Trigonal Pb3CSe from first principles

Pb3CSe was modelled from Pb3CTe (P3m1; itself a randomly generated crystal) by replacing Te by Se.

Method
Quantum ESPRESSO relaxed the cell in rev-vdW-DF2, with GBRV 1.5 ultrasoft PBE pseudopotentials, cutoffs of 40 Ry for the orbitals and 320 Ry for the density, and Gaussian smearing of 0.1 eV.

Computing times, on virtual CPUs of a shared server
Method | k-points | One run
rev-vdW-DF2 (Quantum ESPRESSO) | 11×11×4 | 2.6 min on 4 CPUs
r2SCAN (GPAW) | 11×11×4 | not given
One run is the wall time to compute the 5-atom cell from scratch, at fixed geometry with those k-points, plus any analysis of its bands, orbitals and charges, which differs between methods.

The density of states is a broadened average over interpolated bands, and can be 20% or more from the value at the Fermi level itself. The formation energy's elemental references include diamond-cubic C.

Properties
Method | Formation energy (eV/atom) | Volume per atom (Å³) | Density of states at E_F (states/eV per atom)
rev-vdW-DF2 | 0.472 | 25.45 | 0.39

It has no band gap in rev-vdW-DF2. Local-orbital LDA in the program CP2K disagrees on the volume per atom, giving 23.37 Å³.

Stability
At 0 K, local-orbital LDA in the program CP2K finds no imaginary vibration at the zone centre. In rev-vdW-DF2 it is unstable against its elements.

Structure
The crystal is trigonal (P3m1). Its primitive cell in extended XYZ format, in Å:
5
Lattice="3.8175 0 0 -1.9087 3.306 0 0 0 10.0813" pbc="T T T"
C 0 0 3.472
Se 0 2.204 9.622
Pb 1.909 1.102 2.075
Pb 0 2.204 4.74
Pb 1.909 1.102 7.837